Relaxed point defects in SrLaInSeS3 (Pmc21)

Each is one defect in a periodic cell, named by the atoms that it adds and removes. Nearby atoms may have rearranged, and its site needn't be the most stable one. Unless it was free, the lattice is the bulk crystal's, which may come from another functional.

S in place of one La atom (In8La7S25Se8Sr8, charge -3), loosely relaxed in r2SCAN+rVV10:
56
Lattice="8.3496 -7.357 0 -8.3496 -7.357 0 0 0 -11.6618" pbc="T T T"
Sr 0.099 -6.179 -11.657
Sr 0.024 -13.479 -11.604
Sr 4.351 -6.227 -11.596
S 0.15 -10.687 -10.358
S 4.226 -10.979 -10.162
S -4.047 -10.941 -10.211
S 0.094 -3.544 -10.117
In 2.332 -2.111 -9.632
In -1.912 -9.275 -9.517
In 2.048 -9.292 -9.486
In -2.219 -1.968 -9.545
S -1.779 -13.057 -9.357
Se 3.977 -7.587 -8.878
Se -4.225 -7.449 -8.905
Se 7.908 -7.393 -8.852
Se -0.006 -7.345 -8.869
La 4.445 -4.865 -7.452
La -4.31 -4.818 -7.377
La 0.027 -4.767 -7.34
S -2.096 -10.083 -7.169
S 2.116 -2.767 -7.216
S 2.1 -10.214 -7.113
S -2.109 -2.872 -7.123
S -2.065 -6.331 -6.085
S 2.145 -6.299 -6.099
S -6.212 -6.391 -6.033
S 6.237 -6.399 -5.968
Sr 0.038 -8.627 -5.897
Sr -4.147 -8.487 -5.829
Sr 4.159 -8.515 -5.809
Sr 0.007 -1.009 -5.839
S -4.118 -3.757 -4.258
S 0.056 -3.712 -4.307
S 4.192 -3.72 -4.276
S 0.039 -11.06 -4.136
In 2.068 -12.74 -3.763
In -2.017 -12.742 -3.728
In -2.044 -5.439 -3.72
In 2.168 -5.433 -3.719
Se 0.058 -7.192 -3.078
Se 0.051 -14.597 -2.985
Se -4.105 -7.254 -3.004
Se 4.195 -7.231 -3.001
La -4.103 -9.883 -1.575
La 4.208 -9.883 -1.562
La 0.051 -2.53 -1.573
La 0.081 -9.826 -1.514
S -2.039 -11.856 -1.347
S 2.153 -11.906 -1.335
S -2.017 -4.535 -1.326
S 2.164 -4.512 -1.312
S 6.318 -8.418 -0.314
S 2.208 -8.283 -0.283
S -6.24 -8.34 -0.214
S -2.062 -8.298 -0.231
Sr -4.126 -6.197 -0.011

S in place of one La atom (In8La7S25Se8Sr8, charge -5), loosely relaxed in r2SCAN+rVV10:
56
Lattice="8.3496 -7.357 0 -8.3496 -7.357 0 0 0 -11.6618" pbc="T T T"
Sr -4.141 -6.226 -11.618
Sr 0.039 -6.234 -11.629
Sr 4.27 -6.142 -11.576
Sr -0.028 -13.496 -11.511
S 0.468 -10.788 -10.38
S -0.062 -3.652 -10.159
S -4.048 -3.569 -10.172
S 3.782 -3.453 -10.222
In -1.917 -10.161 -9.738
S -2.088 -12.68 -9.599
In -2.011 -1.927 -9.523
In 2.022 -1.811 -9.49
In 2.17 -9.2 -9.429
Se 4.157 -7.604 -8.859
Se -4.388 -7.29 -8.862
Se 0.196 -7.328 -8.855
Se 0.052 -0.265 -8.854
La 4.43 -4.827 -7.551
La -4.282 -4.779 -7.398
La 0.08 -4.787 -7.393
S -2.134 -9.974 -7.276
S 2.134 -10.178 -7.074
S -2.062 -2.856 -7.111
S 2.167 -2.878 -7.097
S -2.046 -6.313 -6.086
S 2.159 -6.338 -6.067
S -6.177 -6.351 -5.967
S 6.266 -6.369 -6.028
Sr 0.029 -8.606 -5.94
Sr -4.153 -8.465 -5.861
Sr 0.048 -1.019 -5.886
Sr 4.214 -8.49 -5.795
S 0.044 -3.716 -4.276
S -4.14 -11.051 -4.245
S -4.091 -3.714 -4.218
S 0.034 -11.031 -4.137
In -2.031 -12.739 -3.765
In 2.058 -12.74 -3.722
In -2.036 -5.415 -3.729
In 2.167 -5.416 -3.735
Se 0.032 -7.229 -3.066
Se -0.01 -14.582 -3.014
Se -4.031 -7.274 -2.988
Se 4.214 -7.224 -2.989
La 0.026 -2.517 -1.553
La -4.168 -9.874 -1.525
La 0.081 -9.855 -1.511
La 4.212 -9.878 -1.505
S -2.059 -11.842 -1.363
S 2.153 -11.928 -1.341
S -2.039 -4.569 -1.32
S 2.096 -4.54 -1.35
S -6.295 -8.292 -0.354
S 6.306 -8.366 -0.298
S 2.203 -8.261 -0.287
S -2.072 -8.478 -0.032

S in place of one La atom (In8La7S25Se8Sr8, charge -2, atomic moments summing to 0.7 μB), loosely relaxed in r2SCAN+rVV10:
56
Lattice="8.3496 -7.357 0 -8.3496 -7.357 0 0 0 -11.6618" pbc="T T T"
Sr 0.012 -13.516 -11.659
Sr 4.298 -6.229 -11.65
S 0.06 -10.786 -10.314
S -4.046 -10.978 -10.187
S 4.218 -10.962 -10.164
S 0.09 -3.549 -10.12
In 2.358 -2.127 -9.64
In -2.13 -2.034 -9.58
In -1.95 -9.256 -9.504
In 2.026 -9.33 -9.533
S 6.498 -5.803 -9.326
Se 4.131 -7.498 -8.868
Se -4.212 -7.445 -8.9
Se 0.027 -7.372 -8.877
Se 8.007 -7.334 -8.839
La -4.282 -4.806 -7.38
La 4.409 -4.798 -7.353
La 0.04 -4.775 -7.339
S -2.088 -10.076 -7.154
S 2.167 -10.12 -7.169
S -2.074 -2.835 -7.156
S 2.1 -2.741 -7.221
S -2.052 -6.326 -6.097
S 2.147 -6.304 -6.097
S 6.248 -6.377 -5.957
S -6.212 -6.348 -6.046
Sr 0.052 -8.622 -5.89
Sr -4.149 -8.46 -5.83
Sr 4.203 -8.49 -5.79
Sr 0.023 -0.993 -5.831
S -4.105 -3.749 -4.28
S 0.057 -3.719 -4.317
S 4.179 -3.719 -4.286
S 0.056 -11.046 -4.136
In 2.078 -12.74 -3.761
In -2 -12.716 -3.734
In -2.045 -5.444 -3.722
In 2.142 -5.434 -3.716
Se 0.041 -7.205 -3.065
Se 0.048 -14.606 -2.985
Se -4.116 -7.243 -3.005
Se 4.163 -7.246 -2.987
La -4.125 -9.878 -1.584
La 4.193 -9.901 -1.579
La 0.044 -2.545 -1.588
La 0.054 -9.859 -1.505
S -2.067 -11.871 -1.356
S 2.141 -11.91 -1.332
S -2.034 -4.53 -1.327
S 2.148 -4.516 -1.311
S 6.309 -8.419 -0.287
S -6.251 -8.353 -0.207
S -2.077 -8.312 -0.232
S 2.175 -8.315 -0.228
Sr -4.141 -6.2 -0.005
Sr 0.064 -6.18 -0.001

S in place of one La atom (In8La7S25Se8Sr8, charge -4, atomic moments summing to 0.7 μB), loosely relaxed in r2SCAN+rVV10:
56
Lattice="8.3496 -7.357 0 -8.3496 -7.357 0 0 0 -11.6618" pbc="T T T"
Sr -4.185 -6.19 -11.656
Sr 4.239 -6.151 -11.62
Sr -0.08 -13.511 -11.499
S 0.043 -10.756 -10.31
S 4.254 -10.94 -10.157
S -4.329 -10.741 -10.219
S -0.002 -3.691 -10.139
In 2.066 -9.359 -9.52
In -2.031 -9.286 -9.517
S 6.147 -5.661 -9.5
In -1.935 -1.937 -9.532
In 2.102 -1.887 -9.528
Se 4.211 -7.565 -8.895
Se -4.127 -7.388 -8.886
Se 0.063 -7.404 -8.874
Se 0.18 -0.287 -8.873
La 4.432 -4.82 -7.503
La -4.23 -4.791 -7.384
La 0.094 -4.791 -7.363
S -2.068 -10.094 -7.163
S 2.193 -10.143 -7.133
S -2.034 -2.85 -7.126
S 2.196 -2.894 -7.112
S 2.172 -6.356 -6.098
S -2.023 -6.327 -6.086
S -6.145 -6.351 -6.018
S 6.278 -6.376 -5.996
Sr 0.071 -8.631 -5.902
Sr 0.084 -1.007 -5.898
Sr -4.125 -8.496 -5.835
Sr 4.248 -8.487 -5.791
S 0.055 -3.729 -4.3
S -4.101 -3.733 -4.245
S 4.194 -3.717 -4.239
S 0.065 -11.049 -4.128
In -2.019 -12.731 -3.75
In 2.076 -12.768 -3.724
In -2.035 -5.432 -3.723
In 2.159 -5.428 -3.742
Se 0.045 -7.229 -3.078
Se 0.008 -14.58 -3.014
Se 4.168 -7.255 -2.98
Se -4.097 -7.236 -3.015
La 0.029 -2.514 -1.584
La -4.176 -9.863 -1.539
La 0.027 -9.865 -1.497
La 4.184 -9.902 -1.53
S -2.084 -11.859 -1.357
S 2.103 -11.906 -1.3
S -2.05 -4.542 -1.332
S 2.093 -4.529 -1.337
S 6.29 -8.414 -0.296
S -6.29 -8.306 -0.348
S -2.099 -8.305 -0.234
S 2.161 -8.317 -0.234
Sr 0.03 -6.214 -0.011

S in place of one In atom (In7La8S25Se8Sr8, charge +1), loosely relaxed in r2SCAN+rVV10:
56
Lattice="8.3496 -7.357 0 -8.3496 -7.357 0 0 0 -11.6618" pbc="T T T"
S -4.157 -10.932 -10.16
S -0.003 -10.921 -10.184
S 4.16 -10.93 -10.185
S -0.014 -3.571 -10.166
In -2.086 -9.273 -9.583
In 2.085 -9.268 -9.589
In -2.088 -1.911 -9.576
In 2.089 -1.927 -9.559
Se -4.184 -7.474 -8.881
Se -0.017 -7.469 -8.906
Se 4.184 -7.476 -8.903
Se 0.026 -0.104 -8.874
La 0.01 -12.172 -7.404
La -4.19 -4.817 -7.418
La -0.013 -4.805 -7.435
La 4.188 -4.806 -7.432
S -2.067 -10.186 -7.159
S 2.086 -10.179 -7.208
S -2.11 -2.83 -7.168
S 2.086 -2.835 -7.173
S -2.09 -6.351 -6.102
S 6.268 -6.356 -6.102
S 2.088 -6.339 -6.123
S -6.258 -6.322 -5.974
Sr -4.179 -8.505 -5.861
Sr 0.023 -8.51 -5.866
Sr 4.151 -8.509 -5.868
Sr 0.008 -1.148 -5.856
S 0.161 -11.234 -4.313
S -4.357 -3.886 -4.31
S -0.014 -3.756 -4.309
S 4.188 -3.759 -4.314
S 2.101 -12.854 -3.727
In -2.08 -12.79 -3.747
In -2.078 -5.436 -3.746
In 2.093 -5.445 -3.745
Se 0.175 -14.497 -3.086
Se -0.031 -7.265 -3.079
Se 4.213 -7.275 -3.076
Se -4.342 -7.138 -3.085
La -4.198 -9.922 -1.583
La 0.01 -9.922 -1.585
La 4.157 -9.924 -1.589
La 0.015 -2.556 -1.576
S 2.085 -11.941 -1.5
S -2.085 -11.899 -1.37
S -2.096 -4.536 -1.373
S 2.082 -4.559 -1.347
S -6.259 -8.378 -0.272
S -2.125 -8.356 -0.34
S 2.087 -8.365 -0.309
S 6.29 -8.354 -0.314
Sr 0.016 -13.551 -0.008
Sr -4.195 -6.193 -0.01
Sr -0.018 -6.219 -0.029
Sr 4.185 -6.218 -0.026

Se in place of one Sr atom (In8La8S24Se9Sr7, charge +2), loosely relaxed in r2SCAN+rVV10:
56
Lattice="8.3496 -7.357 0 -8.3496 -7.357 0 0 0 -11.6618" pbc="T T T"
Se -0.004 -12.982 -11.095
S -4.051 -11 -10.16
S 0.028 -11.001 -10.205
S 4.066 -11.004 -10.155
S 0.01 -3.596 -10.173
In -2.227 -2.203 -9.75
In 2.245 -2.198 -9.737
In -2.299 -9.005 -9.508
In 2.305 -9.032 -9.521
Se -0.163 -14.333 -9.239
Se 0.005 -7.523 -8.932
Se -4.333 -7.424 -8.893
Se 4.331 -7.441 -8.897
La -4.177 -4.785 -7.375
La 0.002 -4.817 -7.414
La 4.192 -4.793 -7.388
S -2.04 -2.76 -7.284
S 2.055 -2.764 -7.277
La 0.001 -12.02 -7.202
S -2.099 -10.107 -7.228
S 2.104 -10.105 -7.225
S -6.309 -6.376 -6.176
S 6.311 -6.375 -6.164
S 2.113 -6.343 -6.156
S -2.095 -6.348 -6.149
Sr -4.189 -8.504 -5.846
Sr 0.008 -8.455 -5.846
Sr 4.203 -8.505 -5.848
Sr 0.006 -1.196 -5.767
S -4.216 -3.824 -4.361
S 0 -11.126 -4.346
S 0.013 -3.802 -4.344
S 4.242 -3.817 -4.342
In 2.103 -5.435 -3.75
In 2.053 -12.901 -3.724
In 6.298 -5.551 -3.718
In -2.095 -5.444 -3.747
Se -4.197 -7.265 -3.077
Se 4.174 -7.26 -3.082
Se -0.001 -7.229 -3.083
Se 0 -14.61 -3.045
La 0.003 -9.881 -1.682
La -4.174 -9.93 -1.602
La 4.164 -9.943 -1.625
La 0 -2.507 -1.566
S 2.013 -11.905 -1.363
S -2.106 -4.549 -1.357
S 2.107 -4.547 -1.356
S -2.013 -11.918 -1.345
S -6.249 -8.409 -0.269
S -2.081 -8.381 -0.272
S 2.094 -8.378 -0.279
S 6.231 -8.429 -0.299
Sr -4.253 -6.235 -0.063
Sr 0.004 -6.213 -0.068
Sr 4.248 -6.244 -0.066

Se in place of one Sr atom (In8La8S24Se9Sr7, charge +4), loosely relaxed in r2SCAN+rVV10:
56
Lattice="8.3496 -7.357 0 -8.3496 -7.357 0 0 0 -11.6618" pbc="T T T"
Se 0.66 -13.393 -10.966
S -0.032 -11.419 -10.341
S 4.273 -10.85 -10.264
S -0.043 -3.633 -10.194
S -4.129 -10.956 -10.146
In 2.165 -2.144 -9.681
In 2.338 -9.021 -9.555
In -2.357 -8.997 -9.526
In -2.094 -2.085 -9.53
Se 8.283 -7.386 -9.157
Se 0.007 -7.569 -8.95
Se -4.356 -7.382 -8.917
Se 4.375 -7.435 -8.935
La 0.013 -4.873 -7.473
La -4.144 -4.765 -7.447
La 4.158 -4.773 -7.424
La -0.026 -12.136 -7.35
S -2.073 -10.156 -7.283
S 2.079 -10.188 -7.325
S 2.004 -2.764 -7.255
S -1.997 -2.774 -7.141
S 2.078 -6.356 -6.161
S -2.074 -6.333 -6.166
S -6.319 -6.386 -6.13
S 6.33 -6.384 -6.039
Sr -4.164 -8.467 -5.931
Sr 0.005 -8.518 -5.885
Sr 4.158 -8.461 -5.908
Sr 0.031 -1.205 -5.682
S -4.087 -3.719 -4.465
S 4.005 -3.715 -4.479
S 0.016 -11.208 -4.397
S 0.025 -3.743 -4.24
In 2.319 -12.581 -3.925
In -2.361 -12.5 -3.867
In -2.007 -5.502 -3.756
In 2.036 -5.501 -3.751
Se 0.002 -7.289 -3.095
Se -4.218 -7.21 -3.149
Se 4.239 -7.239 -3.105
La -0.031 -9.98 -1.653
La 4.112 -9.964 -1.726
La -4.224 -9.856 -1.719
S 2.03 -11.994 -1.508
S -2.202 -11.728 -1.501
Se 7.674 -7.166 -1.494
S -2.15 -4.59 -1.386
S 2.158 -4.625 -1.355
La 0.052 -2.782 -1.433
S 6.272 -8.4 -0.378
S -6.221 -8.46 -0.286
S -2.094 -8.416 -0.285
S 2.101 -8.436 -0.309
Sr -0.003 -6.311 -0.072
Sr -4.214 -6.234 -0.09
Sr 4.257 -6.164 -0.069

Se in place of one Sr atom (In8La8S24Se9Sr7, charge -2), loosely relaxed in r2SCAN+rVV10:
56
Lattice="8.3496 -7.357 0 -8.3496 -7.357 0 0 0 -11.6618" pbc="T T T"
S -0.004 -10.551 -10.245
S -0.001 -3.735 -10.191
Se 0.006 -13.153 -10.145
S -4.146 -10.967 -10.146
S 4.149 -10.962 -10.146
In -2.129 -2.062 -9.674
In 2.13 -2.078 -9.677
In -2.132 -9.142 -9.608
In 2.128 -9.146 -9.609
Se -4.207 -7.474 -8.911
Se 4.202 -7.475 -8.91
Se -0.002 -7.372 -8.919
Se 0.009 -0.535 -8.899
La -0.001 -12.143 -7.499
La -4.21 -4.815 -7.427
La -0.003 -4.792 -7.421
La 4.205 -4.811 -7.421
S -2.086 -10.144 -7.221
S 2.083 -10.144 -7.221
S -2.114 -2.859 -7.195
S 2.106 -2.862 -7.191
S 6.293 -6.361 -6.154
S -6.291 -6.359 -6.148
S -2.089 -6.366 -6.141
S 2.089 -6.366 -6.14
Sr -4.187 -8.508 -5.899
Sr -0.001 -8.514 -5.884
Sr 4.187 -8.508 -5.895
Sr 0.001 -1.186 -5.818
S -4.167 -3.789 -4.409
S 4.166 -3.79 -4.412
S 0 -11.12 -4.334
S 0.002 -3.799 -4.32
In -2.087 -5.461 -3.754
In 2.086 -5.467 -3.752
In -2.027 -12.811 -3.743
In 2.026 -12.812 -3.739
Se -0.004 -14.609 -3.086
Se -0.002 -7.295 -3.108
Se -4.201 -7.24 -3.128
Se 4.198 -7.242 -3.127
La -4.171 -9.922 -1.692
La 4.164 -9.92 -1.687
La -0.005 -9.971 -1.531
La -0.005 -2.485 -1.535
S -2.102 -11.852 -1.41
S 2.094 -11.854 -1.406
S -2.119 -4.568 -1.379
S 2.112 -4.568 -1.379
S -2.166 -8.292 -0.355
S 2.165 -8.29 -0.353
S -6.213 -8.459 -0.34
S 6.214 -8.453 -0.339
Sr -0.002 -6.244 -0.105
Sr -4.355 -6.209 -0.039
Sr 4.351 -6.208 -0.041

Se in place of one Sr atom (In8La8S24Se9Sr7, charge +3, atomic moments summing to 0.6 μB), loosely relaxed in r2SCAN+rVV10:
56
Lattice="8.3496 -7.357 0 -8.3496 -7.357 0 0 0 -11.6618" pbc="T T T"
Se 0.561 -13.27 -10.895
S 4.31 -10.849 -10.25
S 0.076 -11.245 -10.199
S -0.078 -3.586 -10.199
S -4.152 -10.97 -10.125
In 2.158 -2.109 -9.672
In 2.331 -9.072 -9.556
In -2.35 -9.005 -9.502
In -2.067 -2.035 -9.545
Se 8.282 -7.325 -9.098
Se 4.396 -7.433 -8.958
Se 0.014 -7.566 -8.924
Se -4.348 -7.368 -8.88
La -4.133 -4.757 -7.412
La 0.013 -4.834 -7.446
La 4.158 -4.758 -7.398
La -0.009 -12.137 -7.287
S -2.073 -10.155 -7.254
S 2.111 -10.177 -7.288
S 2.003 -2.741 -7.235
S -1.99 -2.766 -7.128
S 2.093 -6.361 -6.222
S -6.32 -6.393 -6.062
S -2.075 -6.34 -6.146
S 6.302 -6.371 -6.043
Sr -4.169 -8.479 -5.891
Sr 0.021 -8.516 -5.867
Sr 4.182 -8.465 -5.919
Sr -0.017 -1.201 -5.535
S -4.042 -3.713 -4.451
S 0.013 -11.199 -4.368
S 4.042 -3.74 -4.434
S 0.042 -3.861 -4.297
In 2.313 -12.517 -3.876
In 2.011 -5.528 -3.764
In 5.977 -5.286 -3.778
In -2.04 -5.578 -3.71
Se -0.037 -7.344 -3.066
Se -4.266 -7.235 -3.105
Se 4.029 -7.241 -3.142
Se 7.686 -7.411 -2.425
La -4.221 -9.883 -1.655
La 4.183 -9.91 -1.721
La -0.031 -10.025 -1.621
S 2.114 -11.889 -1.469
La 0.046 -2.802 -1.501
S -2.172 -11.818 -1.431
S -2.161 -4.608 -1.366
S 2.155 -4.64 -1.334
S 6.421 -8.205 -0.765
S -6.3 -8.444 -0.282
S -2.102 -8.426 -0.264
S 2.115 -8.432 -0.3
Sr -0.011 -6.314 -0.051
Sr -4.279 -6.239 -0.068
Sr 4.268 -6.193 -0.074

Se in place of one Sr atom (In8La8S24Se9Sr7, charge +1, atomic moments summing to 0.6 μB), loosely relaxed in r2SCAN+rVV10:
56
Lattice="8.3496 -7.357 0 -8.3496 -7.357 0 0 0 -11.6618" pbc="T T T"
Se 0.571 -13.209 -10.876
S 0.093 -11.179 -10.159
S -0.019 -3.587 -10.181
S -4.133 -10.955 -10.15
S 4.102 -10.992 -10.149
In -2.221 -2.11 -9.735
In 2.149 -2.095 -9.698
In 2.263 -9.085 -9.537
In -2.349 -9.011 -9.516
Se -0.05 -14.612 -9.075
Se -0.021 -7.526 -8.945
Se -4.331 -7.396 -8.89
Se 4.265 -7.421 -8.903
La -4.169 -4.762 -7.376
La -0.008 -4.815 -7.446
La 4.165 -4.783 -7.399
S -2.086 -10.127 -7.258
S 2.036 -2.761 -7.254
S -2.034 -2.731 -7.273
La -0.006 -12.096 -7.249
S 2.082 -10.126 -7.224
S -6.279 -6.364 -6.155
S -2.086 -6.339 -6.158
S 2.076 -6.338 -6.162
S 6.278 -6.355 -6.131
Sr -4.181 -8.494 -5.868
Sr 0 -8.472 -5.86
Sr 4.181 -8.484 -5.866
Sr 0.006 -1.171 -5.76
S 0.009 -11.122 -4.371
S -4.181 -3.789 -4.393
S 4.159 -3.784 -4.412
S -0.007 -3.793 -4.346
In -2.084 -5.442 -3.752
In 2.069 -5.426 -3.758
In 2.052 -12.861 -3.735
In -2.091 -12.839 -3.708
Se -0.021 -7.262 -3.077
Se -4.183 -7.244 -3.094
Se 4.134 -7.238 -3.091
Se -0.016 -14.579 -3.046
La -4.191 -9.928 -1.664
La 4.169 -9.909 -1.655
La -0.02 -9.976 -1.644
La -0.019 -2.479 -1.566
S -2.104 -11.855 -1.392
S 2.087 -11.873 -1.396
S -2.103 -4.54 -1.368
S 2.079 -4.533 -1.364
S -6.256 -8.381 -0.286
S -2.082 -8.402 -0.268
S 2.076 -8.394 -0.28
S 6.217 -8.393 -0.311
Sr -4.232 -6.216 -0.066
Sr 0 -6.224 -0.083
Sr 4.258 -6.203 -0.062

Se in place of one Sr atom (In8La8S24Se9Sr7, charge +5, atomic moments summing to 0.7 μB), loosely relaxed in r2SCAN+rVV10:
56
Lattice="8.3496 -7.357 0 -8.3496 -7.357 0 0 0 -11.6618" pbc="T T T"
Se 0.764 -13.29 -10.786
S -0.088 -11.376 -10.302
S 4.239 -10.862 -10.287
S -4.167 -10.934 -10.214
S -0.072 -3.586 -10.233
In 2.118 -2.119 -9.712
In -2.385 -8.994 -9.517
In 2.316 -9.024 -9.544
In -2.134 -2.109 -9.549
Se 8.296 -7.372 -9.112
Se -0.013 -7.58 -8.949
Se 4.378 -7.456 -8.944
Se -4.398 -7.391 -8.95
La 0.015 -4.878 -7.477
La 4.142 -4.78 -7.467
La -4.159 -4.779 -7.449
La -0.025 -12.118 -7.293
S -2.1 -10.163 -7.287
S 2.081 -10.188 -7.315
S 2.016 -2.783 -7.28
S -2.011 -2.791 -7.16
S 2.092 -6.359 -6.182
S -2.087 -6.345 -6.183
S -6.316 -6.392 -6.107
S 6.309 -6.405 -6.086
Sr -4.174 -8.481 -5.922
Sr -0.001 -8.512 -5.888
Sr 4.151 -8.476 -5.898
Sr 0.035 -1.216 -5.748
S -0.017 -11.219 -4.377
S -4.08 -3.728 -4.439
S 4.021 -3.722 -4.425
S 0.026 -3.755 -4.285
In 2.339 -12.605 -3.906
In -2.366 -12.538 -3.925
In -2.036 -5.514 -3.769
In 2.045 -5.531 -3.765
Se -0.008 -7.276 -3.096
Se -4.2 -7.247 -3.127
Se 4.234 -7.243 -3.091
La 0.006 -9.953 -1.68
La 4.127 -9.95 -1.711
La -4.196 -9.905 -1.661
S 2.032 -11.988 -1.498
S -2.09 -11.923 -1.466
La 0.057 -2.796 -1.544
S -2.134 -4.565 -1.385
S 2.13 -4.626 -1.357
Se 7.815 -6.885 -1.288
S -6.287 -8.434 -0.376
S 6.415 -8.285 -0.408
S -2.08 -8.471 -0.294
S 2.095 -8.445 -0.311
Sr -0.02 -6.316 -0.06
Sr -4.202 -6.241 -0.118
Sr 4.191 -6.2 -0.047

Se in place of one Sr atom (In8La8S24Se9Sr7, charge -1, atomic moments summing to 0.7 μB), relaxed in r2SCAN+rVV10:
56
Lattice="8.3496 -7.357 0 -8.3496 -7.357 0 0 0 -11.6618" pbc="T T T"
Se 0.567 -13.053 -10.274
S 4.151 -10.956 -10.154
S 0.037 -10.704 -10.204
S -0.002 -3.665 -10.183
S -4.149 -10.986 -10.133
In 2.128 -2.062 -9.661
In -2.149 -2.018 -9.694
In 2.177 -9.167 -9.586
In -2.23 -9.144 -9.572
Se -4.248 -7.472 -8.897
Se -0.027 -7.46 -8.938
Se 4.194 -7.452 -8.915
Se -0.045 -0.345 -8.899
La 0.005 -12.168 -7.444
La -4.206 -4.803 -7.43
La -0.019 -4.821 -7.439
La 4.169 -4.81 -7.395
S -2.083 -10.171 -7.228
S 2.079 -10.159 -7.208
S -2.083 -2.818 -7.232
S 2.069 -2.837 -7.209
S -6.28 -6.363 -6.154
S -2.1 -6.362 -6.155
S 2.073 -6.37 -6.155
S 6.278 -6.355 -6.143
Sr -4.186 -8.512 -5.884
Sr -0.008 -8.511 -5.882
Sr 4.182 -8.512 -5.892
Sr -0.002 -1.177 -5.806
S -0.008 -11.14 -4.379
S -4.165 -3.798 -4.412
S 4.151 -3.797 -4.408
S -0.01 -3.798 -4.332
In -2.088 -5.455 -3.756
In 2.058 -5.457 -3.764
In -2.043 -12.834 -3.72
In 2.034 -12.835 -3.744
Se -0.004 -14.614 -3.077
Se -0.024 -7.298 -3.094
Se -4.195 -7.246 -3.111
Se 4.163 -7.24 -3.128
La -4.179 -9.933 -1.676
La 4.17 -9.916 -1.683
La -0.023 -9.995 -1.6
La -0.023 -2.478 -1.535
S -2.107 -11.87 -1.387
S 2.099 -11.846 -1.428
S -2.12 -4.564 -1.371
S 2.082 -4.561 -1.382
S -6.226 -8.452 -0.315
S -2.134 -8.35 -0.311
S 6.211 -8.404 -0.342
S 2.108 -8.344 -0.336
Sr -0.017 -6.241 -0.096
Sr 4.276 -6.214 -0.065
Sr -4.344 -6.208 -0.039

Se in place of one La atom (In8La7S24Se9Sr8, charge +1), relaxed in r2SCAN+rVV10:
56
Lattice="8.3496 -7.357 0 -8.3496 -7.357 0 0 0 -11.6618" pbc="T T T"
S 0.016 -10.825 -10.3
S -4.125 -10.973 -10.197
S 4.134 -10.972 -10.199
S 0.003 -3.425 -10.129
In -1.984 -9.297 -9.578
In 2.003 -9.294 -9.577
In -2.286 -2.041 -9.623
In 2.295 -2.044 -9.626
Se -4.207 -7.477 -8.893
Se 4.206 -7.475 -8.893
Se 0 -7.401 -8.929
Se -0.005 -14.668 -8.803
La -4.24 -4.785 -7.476
La 4.24 -4.786 -7.474
La 0.003 -4.83 -7.398
Se -0.004 -12.875 -7.257
S -2.05 -10.241 -7.235
S 2.054 -10.24 -7.236
S -2.1 -2.819 -7.204
S 2.104 -2.815 -7.205
S -2.112 -6.345 -6.153
S 2.121 -6.345 -6.152
S -6.513 -6.295 -6.111
S 6.509 -6.302 -6.099
Sr -4.09 -8.57 -5.933
Sr 0.005 -8.619 -5.926
Sr 4.096 -8.571 -5.934
Sr 0.005 -1.298 -5.751
S -4.239 -3.796 -4.361
S 4.247 -3.793 -4.36
S 0.007 -3.807 -4.31
S 0.01 -11.062 -4.169
In -2.11 -5.477 -3.763
In 2.111 -5.479 -3.762
In -2.007 -12.664 -3.642
In 2.015 -12.671 -3.641
Se -4.31 -7.218 -3.189
Se 4.304 -7.215 -3.186
Se -0.004 -7.219 -3.103
Se -0.002 -14.568 -3.033
La -4.18 -9.867 -1.631
La 4.184 -9.867 -1.633
La 0.002 -2.526 -1.573
La 0.001 -9.834 -1.499
S -2.103 -4.513 -1.383
S 2.107 -4.513 -1.381
S -2.116 -11.838 -1.272
S 2.12 -11.837 -1.272
S -2.146 -8.296 -0.297
S 2.152 -8.295 -0.3
S -6.279 -8.324 -0.25
S 6.289 -8.325 -0.248
Sr 0.005 -13.472 -0.012
Sr -4.178 -6.197 -0.039
Sr 0.004 -6.163 -0.046
Sr 4.187 -6.198 -0.038

Se in place of one La atom (In8La7S24Se9Sr8, charge +3), loosely relaxed in r2SCAN+rVV10:
56
Lattice="8.3496 -7.357 0 -8.3496 -7.357 0 0 0 -11.6618" pbc="T T T"
Sr -0.003 -13.597 -11.644
S -0.02 -10.887 -10.308
S -3.903 -11 -10.137
S 3.942 -10.965 -10.14
S 0.095 -2.996 -9.988
In -1.896 -9.256 -9.672
In 1.873 -9.296 -9.656
In -5.734 -9.332 -9.615
In 5.701 -9.2 -9.563
Se -0.071 -0.865 -9.107
Se -0.015 -7.322 -8.959
Se -3.945 -7.521 -8.846
Se 3.887 -7.459 -8.841
La -4.286 -4.832 -7.397
La 4.252 -4.808 -7.375
La -0.009 -4.698 -7.352
S -1.853 -10.209 -7.161
S 1.856 -10.2 -7.174
S -2.236 -2.827 -7.225
S 2.214 -2.803 -7.214
Se -0.049 -11.702 -6.6
S 6.418 -6.271 -6.173
S -6.384 -6.312 -6.148
S -2.111 -6.28 -6.136
S 2.102 -6.267 -6.125
Sr 0.005 -8.303 -5.887
Sr 0.003 -1.154 -5.896
Sr -4.137 -8.496 -5.824
Sr 4.111 -8.513 -5.843
S 0.009 -11.165 -4.491
S -4.195 -3.808 -4.359
S 4.203 -3.81 -4.352
S 0.002 -3.721 -4.338
In -6.097 -5.648 -3.709
In 6.098 -5.649 -3.696
In -2.044 -5.377 -3.746
In 2.035 -5.379 -3.734
Se -0.015 -14.594 -3.069
Se -4.069 -7.26 -3.069
Se 4.071 -7.262 -3.089
Se -0.003 -7.22 -3.083
La 4.135 -9.936 -1.651
La -4.149 -9.926 -1.646
La -0.009 -2.466 -1.579
La -0.006 -9.873 -1.504
S -2.045 -11.914 -1.429
S 2.027 -11.916 -1.438
S -2.069 -4.482 -1.31
S 2.059 -4.474 -1.298
S -2.108 -8.318 -0.363
S -6.165 -8.351 -0.272
S 6.159 -8.378 -0.275
S 2.098 -8.331 -0.344
Sr -0.004 -6.22 -0.132
Sr -4.168 -6.192 -0.028
Sr 4.159 -6.206 -0.046
